Relaxed structures from a DFT study of interstitial Si at the 90° Shockley partial in Si (Fd-3m)

They can include metastable forms and reference structures, such as a clean host or a free molecule. Learned potentials proposed many of the starting structures, and made any amorphous part.

The defect in the dipole's cell (Si577), relaxed in r2SCAN:
577
Lattice="18.8602 -18.9094 0.0129 21.0645 18.9094 -0.0214 0 0 15.3992" pbc="T T T"
Si 19.644 -16.151 0.023
Si 21.831 -15.344 0.022
Si 15.048 -13.033 0.011
Si 21.74 -12.987 0.014
Si 17.274 -12.223 0.015
Si 23.924 -12.153 0.01
Si 10.541 -9.892 0.016
Si 17.252 -9.856 0.011
Si 23.904 -9.809 0.004
Si 19.48 -9.062 0.009
Si 19.516 -6.702 0.009
Si 8.263 -5.888 0.011
Si 15.066 -5.91 0.005
Si 21.745 -5.905 0.004
Si 34.873 -3.689 0.016
Si 8.192 -3.513 0.001
Si 15.166 -3.542 0.004
Si 21.851 -3.549 0.007
Si 3.694 -2.755 0.023
Si 17.439 -2.766 0.004
Si 24.084 -2.748 -0.001
Si 17.728 -0.415 0.012
Si 24.32 -0.396 0.01
Si 1.117 0.4 0.042
Si 19.964 0.393 -0.002
Si 33.971 2.633 -0.008
Si 20.243 2.743 0.007
Si 26.929 2.736 0.011
Si 7.339 2.793 0.002
Si 13.736 2.892 0.015
Si 29.239 3.439 0.037
Si 22.488 3.546 0.009
Si 36.188 3.509 -0.005
Si 15.945 3.601 0.004
Si 29.325 5.831 0.026
Si 16.011 5.936 0.003
Si 22.605 5.904 0.005
Si 31.585 6.606 0.003
Si 18.222 6.702 0
Si 24.847 6.685 0.01
Si 18.252 9.046 0.001
Si 24.887 9.05 0.004
Si 13.849 9.834 0.014
Si 20.458 9.845 -0.002
Si 27.123 9.832 0.011
Si 13.833 12.171 0.03
Si 20.433 12.199 -0.003
Si 27.105 12.206 0.001
Si 16.048 12.898 0.005
Si 22.64 12.994 -0.003
Si 22.553 15.352 -0.003
Si 18.147 16.123 0
Si 3.373 -0.395 0.09
Si 7.635 0.43 0.073
Si 13.341 0.61 0.264
Si 11.13 0.617 1.258
Si 31.476 -0.32 1.406
Si 11.722 -3.433 1.806
Si 10.571 2.869 1.76
Si 16.316 -16.155 1.939
Si 18.519 -15.349 1.944
Si 18.418 -12.993 1.938
Si 25.027 -12.949 1.921
Si 13.892 -12.276 1.94
Si 20.626 -12.2 1.935
Si 13.888 -9.88 1.93
Si 20.596 -9.844 1.931
Si 27.193 -9.8 1.899
Si 9.428 -9.053 1.941
Si 16.128 -9.075 1.939
Si 29.413 -9.07 1.913
Si 22.805 -9.041 1.93
Si 16.164 -6.698 1.94
Si 22.836 -6.692 1.927
Si 29.412 -6.743 1.915
Si 9.437 -6.646 1.929
Si 18.411 -5.916 1.936
Si 25.053 -5.908 1.916
Si 11.688 -5.835 1.869
Si 18.515 -3.553 1.94
Si 25.147 -3.558 1.917
Si 20.764 -2.758 1.931
Si 27.374 -2.802 1.93
Si 14.057 -2.71 1.908
Si 33.686 -0.581 1.938
Si 27.556 -0.451 1.902
Si 20.989 -0.402 1.942
Si 23.232 0.405 1.922
Si 37.756 0.402 1.929
Si 16.955 2.748 1.933
Si 4.079 2.765 1.937
Si 23.575 2.75 1.938
Si 32.747 3.344 1.933
Si 19.179 3.541 1.933
Si 6.229 3.616 1.906
Si 12.704 3.731 1.919
Si 32.715 5.772 1.924
Si 19.29 5.895 1.927
Si 25.96 5.89 1.939
Si 12.729 6.039 1.924
Si 14.944 6.736 1.926
Si 21.511 6.697 1.928
Si 8.344 6.783 1.857
Si 28.257 9.036 1.937
Si 14.955 9.063 1.929
Si 21.555 9.056 1.926
Si 17.162 9.824 1.93
Si 23.777 9.851 1.927
Si 17.143 12.159 1.937
Si 23.761 12.214 1.925
Si 19.326 12.981 1.925
Si 25.984 13.013 1.926
Si 19.244 15.332 1.926
Si 21.424 16.143 1.923
Si 21.12 18.503 1.933
Si 31.589 -5.922 1.966
Si 31.583 -3.555 2.016
Si 4.845 -3.531 1.951
Si 33.811 -2.92 1.954
Si 7.067 -2.705 1.959
Si 14.521 -0.379 2.008
Si 4.496 0.42 2.01
Si 16.737 0.393 1.96
Si 30.372 2.655 1.995
Si 25.857 3.522 1.954
Si 28.226 6.641 1.959
Si 6.805 -0.337 2.112
Si 29.669 0.396 2.532
Si 11.231 -0.344 3.464
Si 9.464 3.691 3.695
Si 26.09 -9.062 3.833
Si 12.776 -9.043 3.847
Si 26.095 -6.734 3.844
Si 12.793 -6.642 3.825
Si 28.311 -6.029 3.843
Si 21.851 -3.552 3.849
Si 24.08 -2.761 3.844
Si 10.664 -2.653 3.754
Si 24.275 -0.405 3.841
Si 26.503 0.357 3.822
Si 13.675 2.781 3.825
Si 36.236 3.543 3.846
Si 15.987 5.897 3.847
Si 9.447 6.017 3.76
Si 11.64 6.782 3.843
Si 11.639 9.104 3.844
Si 24.903 9.074 3.849
Si 13.853 9.841 3.844
Si 20.426 12.19 3.85
Si 27.149 12.26 3.846
Si 22.63 12.989 3.848
Si 22.539 15.345 3.849
Si 19.644 -16.146 3.874
Si 21.831 -15.341 3.872
Si 15.075 -13.006 3.863
Si 21.732 -12.991 3.863
Si 17.296 -12.211 3.864
Si 23.925 -12.19 3.856
Si 10.547 -9.882 3.861
Si 17.265 -9.849 3.86
Si 23.891 -9.847 3.852
Si 19.49 -9.061 3.858
Si 19.523 -6.702 3.856
Si 15.054 -5.88 3.864
Si 21.748 -5.906 3.853
Si 8.328 -5.808 3.864
Si 28.332 -3.721 3.855
Si 34.864 -3.638 3.9
Si 15.126 -3.502 3.87
Si 8.319 -3.391 3.856
Si 3.671 -2.76 3.868
Si 17.418 -2.752 3.868
Si 3.35 -0.4 3.878
Si 17.693 -0.401 3.93
Si 36.742 -0.411 3.867
Si 1.119 0.407 3.865
Si 13.426 0.422 3.901
Si 19.95 0.394 3.892
Si 34.514 0.391 3.869
Si 20.245 2.744 3.86
Si 26.969 2.695 3.88
Si 34.019 2.719 3.856
Si 7.293 2.897 3.859
Si 15.891 3.546 3.852
Si 22.488 3.55 3.858
Si 29.346 5.828 3.901
Si 22.611 5.912 3.852
Si 31.606 6.621 3.854
Si 18.203 6.677 3.852
Si 24.853 6.703 3.854
Si 18.243 9.024 3.851
Si 20.447 9.835 3.85
Si 27.144 9.871 3.85
Si 13.841 12.174 3.852
Si 16.043 12.935 3.862
Si 18.151 16.135 3.856
Si 30.455 -2.828 3.995
Si 29.315 3.424 3.963
Si 7.709 0.608 4.127
Si 29.834 -0.617 4.647
Si 9.91 0.61 5.126
Si 27.638 -0.612 5.613
Si 10.441 2.857 5.627
Si 11.713 -3.442 5.74
Si 8.353 6.754 5.711
Si 16.313 -16.156 5.807
Si 18.517 -15.355 5.803
Si 18.416 -12.998 5.796
Si 25.019 -12.941 5.796
Si 13.944 -12.21 5.789
Si 20.623 -12.208 5.792
Si 20.587 -9.853 5.787
Si 13.917 -9.836 5.773
Si 27.194 -9.822 5.755
Si 9.429 -9.055 5.787
Si 16.152 -9.053 5.784
Si 22.795 -9.06 5.779
Si 29.4 -9.06 5.783
Si 9.437 -6.652 5.785
Si 16.183 -6.686 5.78
Si 22.816 -6.715 5.781
Si 29.403 -6.738 5.787
Si 31.612 -6.005 5.799
Si 18.427 -5.91 5.782
Si 25.025 -5.945 5.772
Si 11.684 -5.84 5.764
Si 31.594 -3.685 5.836
Si 18.533 -3.552 5.78
Si 25.08 -3.611 5.779
Si 4.83 -3.543 5.783
Si 27.288 -2.905 5.769
Si 20.784 -2.756 5.779
Si 33.729 -2.81 5.779
Si 7.039 -2.707 5.773
Si 14.018 -2.703 5.82
Si 21.043 -0.405 5.793
Si 33.492 -0.442 5.753
Si 4.327 0.411 5.833
Si 23.275 0.406 5.781
Si 37.785 0.406 5.794
Si 16.937 2.741 5.782
Si 4.075 2.774 5.788
Si 23.579 2.755 5.778
Si 19.168 3.532 5.779
Si 25.853 3.532 5.778
Si 32.869 3.515 5.8
Si 6.232 3.633 5.803
Si 12.652 3.589 5.752
Si 12.697 5.936 5.756
Si 19.286 5.888 5.775
Si 25.958 5.899 5.775
Si 32.787 5.884 5.78
Si 14.91 6.696 5.765
Si 21.508 6.692 5.774
Si 28.213 6.676 5.79
Si 14.937 9.036 5.764
Si 21.553 9.051 5.773
Si 28.252 9.059 5.776
Si 17.149 9.805 5.772
Si 23.775 9.846 5.772
Si 17.138 12.145 5.774
Si 23.757 12.207 5.77
Si 19.322 12.979 5.774
Si 25.976 13.004 5.767
Si 19.248 15.335 5.78
Si 21.431 16.146 5.779
Si 21.165 18.512 5.79
Si 6.535 -0.372 5.886
Si 16.57 0.4 5.854
Si 30.641 2.695 5.863
Si 14.252 -0.34 5.951
Si 31.312 0.4 6.07
Si 9.817 -0.374 7.31
Si 10.415 -2.683 7.597
Si 26.706 0.35 7.596
Si 9.46 3.68 7.587
Si 9.437 6.003 7.639
Si 19.641 -16.151 7.735
Si 21.828 -15.346 7.728
Si 15.067 -13.01 7.723
Si 21.736 -12.99 7.719
Si 17.288 -12.211 7.723
Si 23.921 -12.158 7.714
Si 10.548 -9.871 7.717
Si 17.261 -9.845 7.716
Si 23.899 -9.816 7.708
Si 12.785 -9.061 7.701
Si 19.487 -9.057 7.714
Si 26.106 -9.033 7.682
Si 12.816 -6.675 7.677
Si 19.521 -6.696 7.713
Si 26.132 -6.693 7.695
Si 8.265 -5.886 7.71
Si 15.072 -5.903 7.707
Si 21.749 -5.903 7.709
Si 28.346 -5.93 7.711
Si 28.401 -3.587 7.714
Si 34.835 -3.639 7.682
Si 8.194 -3.512 7.701
Si 15.17 -3.537 7.706
Si 21.853 -3.544 7.712
Si 3.698 -2.754 7.726
Si 17.444 -2.762 7.707
Si 24.085 -2.749 7.705
Si 17.731 -0.412 7.716
Si 24.406 -0.401 7.656
Si 36.73 -0.418 7.705
Si 34.505 0.34 7.697
Si 19.97 0.392 7.704
Si 20.242 2.742 7.703
Si 26.998 2.709 7.664
Si 34.012 2.683 7.729
Si 7.337 2.793 7.703
Si 13.733 2.892 7.714
Si 22.485 3.546 7.7
Si 29.31 3.46 7.702
Si 36.221 3.533 7.72
Si 15.941 3.601 7.701
Si 29.346 5.849 7.693
Si 16.008 5.936 7.693
Si 22.603 5.905 7.699
Si 31.604 6.638 7.701
Si 11.64 6.748 7.678
Si 18.221 6.698 7.698
Si 24.843 6.69 7.697
Si 18.254 9.04 7.695
Si 11.64 9.072 7.684
Si 24.886 9.055 7.697
Si 13.857 9.805 7.693
Si 20.457 9.846 7.697
Si 27.119 9.846 7.698
Si 13.847 12.129 7.7
Si 20.435 12.2 7.698
Si 27.104 12.216 7.694
Si 16.035 12.933 7.682
Si 22.641 12.996 7.698
Si 22.558 15.353 7.702
Si 18.129 16.129 7.693
Si 30.622 -2.872 7.792
Si 3.376 -0.395 7.802
Si 1.12 0.401 7.771
Si 7.635 0.429 7.775
Si 13.339 0.61 7.964
Si 31.166 -0.608 8.17
Si 11.129 0.616 8.959
Si 11.723 -3.43 9.507
Si 33.269 -0.628 9.453
Si 10.57 2.867 9.459
Si 18.414 -12.999 9.647
Si 25.023 -12.955 9.624
Si 13.885 -12.275 9.645
Si 20.622 -12.201 9.642
Si 13.889 -9.879 9.634
Si 20.596 -9.845 9.636
Si 27.185 -9.813 9.604
Si 16.128 -9.074 9.643
Si 29.398 -9.084 9.623
Si 9.429 -9.047 9.642
Si 22.806 -9.038 9.634
Si 29.399 -6.762 9.63
Si 16.167 -6.696 9.644
Si 22.842 -6.688 9.632
Si 9.438 -6.642 9.631
Si 18.414 -5.914 9.64
Si 25.058 -5.897 9.622
Si 11.689 -5.831 9.571
Si 18.52 -3.549 9.644
Si 25.157 -3.545 9.626
Si 33.762 -2.915 9.618
Si 20.772 -2.754 9.636
Si 27.377 -2.767 9.639
Si 14.058 -2.707 9.61
Si 21.035 -0.402 9.628
Si 27.613 -0.417 9.6
Si 23.302 0.398 9.589
Si 23.589 2.749 9.612
Si 4.078 2.762 9.641
Si 16.955 2.753 9.632
Si 32.709 3.36 9.632
Si 19.18 3.541 9.631
Si 25.868 3.518 9.594
Si 6.227 3.612 9.609
Si 12.703 3.728 9.619
Si 32.71 5.779 9.624
Si 19.29 5.895 9.626
Si 25.964 5.89 9.609
Si 12.729 6.035 9.623
Si 14.948 6.724 9.62
Si 21.512 6.696 9.625
Si 28.218 6.673 9.615
Si 8.338 6.773 9.561
Si 14.961 9.046 9.617
Si 21.555 9.055 9.624
Si 28.253 9.057 9.617
Si 17.162 9.823 9.615
Si 23.778 9.848 9.624
Si 17.14 12.159 9.606
Si 23.762 12.212 9.625
Si 19.322 12.984 9.62
Si 25.985 13.01 9.627
Si 19.236 15.335 9.617
Si 21.416 16.143 9.62
Si 21.084 18.499 9.646
Si 16.307 -16.17 9.664
Si 18.509 -15.356 9.659
Si 31.614 -6.073 9.654
Si 31.618 -3.772 9.694
Si 4.846 -3.534 9.654
Si 7.068 -2.707 9.66
Si 14.522 -0.377 9.709
Si 4.5 0.417 9.717
Si 16.737 0.398 9.661
Si 29.815 0.357 9.724
Si 37.703 0.382 9.663
Si 30.352 2.667 9.664
Si 6.808 -0.339 9.814
Si 11.231 -0.345 11.164
Si 9.465 3.685 11.395
Si 12.769 -9.049 11.549
Si 26.103 -9.034 11.535
Si 26.13 -6.695 11.546
Si 12.792 -6.646 11.527
Si 28.341 -5.941 11.548
Si 34.879 -3.671 11.531
Si 10.663 -2.653 11.455
Si 24.093 -2.742 11.547
Si 30.987 -0.491 11.509
Si 24.322 -0.389 11.537
Si 36.556 -0.422 11.547
Si 34.166 0.239 11.491
Si 26.552 0.407 11.515
Si 26.933 2.748 11.548
Si 13.677 2.781 11.525
Si 22.501 3.544 11.543
Si 22.616 5.906 11.546
Si 9.446 6.009 11.461
Si 31.586 6.615 11.55
Si 18.204 6.681 11.55
Si 24.86 6.693 11.541
Si 11.639 6.771 11.545
Si 18.24 9.029 11.545
Si 11.639 9.09 11.545
Si 24.905 9.066 11.544
Si 13.867 9.784 11.549
Si 20.446 9.834 11.549
Si 27.145 9.863 11.549
Si 13.867 12.096 11.549
Si 20.422 12.189 11.546
Si 27.149 12.253 11.547
Si 16.048 12.908 11.535
Si 22.627 12.984 11.547
Si 22.533 15.34 11.545
Si 18.142 16.146 11.54
Si 19.647 -16.149 11.578
Si 21.833 -15.339 11.575
Si 15.034 -13.062 11.566
Si 21.737 -12.986 11.565
Si 17.263 -12.241 11.569
Si 23.929 -12.18 11.558
Si 10.543 -9.887 11.564
Si 17.251 -9.871 11.562
Si 23.903 -9.831 11.554
Si 19.48 -9.07 11.56
Si 19.522 -6.708 11.558
Si 15.051 -5.882 11.565
Si 21.75 -5.902 11.555
Si 8.326 -5.81 11.566
Si 28.426 -3.603 11.552
Si 15.126 -3.503 11.571
Si 21.862 -3.546 11.554
Si 8.318 -3.394 11.557
Si 3.667 -2.766 11.568
Si 17.417 -2.75 11.567
Si 30.613 -2.817 11.579
Si 3.344 -0.406 11.578
Si 17.706 -0.399 11.623
Si 1.111 0.401 11.562
Si 13.426 0.423 11.601
Si 19.972 0.393 11.577
Si 33.91 2.618 11.553
Si 20.255 2.744 11.554
Si 7.294 2.893 11.56
Si 29.23 3.52 11.567
Si 36.153 3.471 11.554
Si 15.893 3.551 11.554
Si 15.987 5.903 11.552
Si 29.313 5.883 11.556
Si 7.714 0.605 11.828
Si 9.913 0.609 12.828
Si 29.768 0.382 13.271
Si 10.444 2.855 13.328
Si 11.711 -3.444 13.44
Si 27.578 -0.419 13.443
Si 37.728 0.38 13.434
Si 8.352 6.751 13.409
Si 16.294 -16.177 13.491
Si 18.501 -15.364 13.498
Si 18.41 -13.005 13.492
Si 25.021 -12.942 13.494
Si 13.877 -12.284 13.484
Si 20.62 -12.204 13.489
Si 13.884 -9.888 13.471
Si 20.594 -9.846 13.485
Si 27.192 -9.826 13.451
Si 9.425 -9.061 13.49
Si 16.125 -9.084 13.482
Si 29.394 -9.066 13.477
Si 22.805 -9.04 13.477
Si 9.435 -6.657 13.487
Si 16.169 -6.708 13.478
Si 22.84 -6.688 13.479
Si 29.399 -6.745 13.474
Si 31.619 -6.072 13.476
Si 18.416 -5.922 13.479
Si 25.056 -5.891 13.468
Si 11.681 -5.843 13.464
Si 31.651 -3.772 13.451
Si 4.828 -3.55 13.483
Si 18.528 -3.56 13.478
Si 25.152 -3.541 13.473
Si 33.812 -2.971 13.474
Si 20.779 -2.758 13.477
Si 27.375 -2.769 13.459
Si 7.036 -2.71 13.473
Si 14.016 -2.703 13.519
Si 33.378 -0.682 13.524
Si 21.047 -0.406 13.488
Si 4.33 0.409 13.526
Si 16.576 0.402 13.547
Si 23.281 0.406 13.474
Si 16.943 2.744 13.482
Si 30.335 2.669 13.48
Si 4.079 2.773 13.486
Si 23.571 2.756 13.48
Si 32.699 3.341 13.479
Si 19.176 3.534 13.476
Si 25.836 3.543 13.478
Si 6.234 3.632 13.502
Si 12.655 3.586 13.453
Si 32.702 5.765 13.476
Si 12.7 5.932 13.457
Si 19.289 5.892 13.474
Si 25.951 5.905 13.479
Si 14.912 6.695 13.479
Si 21.514 6.688 13.473
Si 28.21 6.666 13.495
Si 14.938 9.035 13.488
Si 21.554 9.047 13.472
Si 28.249 9.049 13.483
Si 17.15 9.805 13.472
Si 23.778 9.836 13.472
Si 17.136 12.143 13.468
Si 23.756 12.2 13.469
Si 19.319 12.978 13.471
Si 25.976 12.995 13.47
Si 19.237 15.332 13.465
Si 21.421 16.142 13.473
Si 21.129 18.506 13.469
Si 6.536 -0.375 13.584
Si 14.256 -0.339 13.648
Si 31.264 -0.664 14.611
Si 9.817 -0.375 15.01
Si 10.413 -2.685 15.297
Si 34.52 0.304 15.339
Si 9.462 3.681 15.286
Si 9.439 6.006 15.337
Si 12.775 -9.076 15.396
Si 26.112 -9.022 15.375
Si 12.812 -6.686 15.374
Si 26.141 -6.679 15.386
Si 28.358 -5.913 15.395
Si 28.424 -3.562 15.387
Si 30.654 -2.858 15.36
Si 36.754 -0.423 15.388
Si 26.565 0.399 15.374
Si 11.643 6.749 15.375
Si 11.643 9.074 15.378
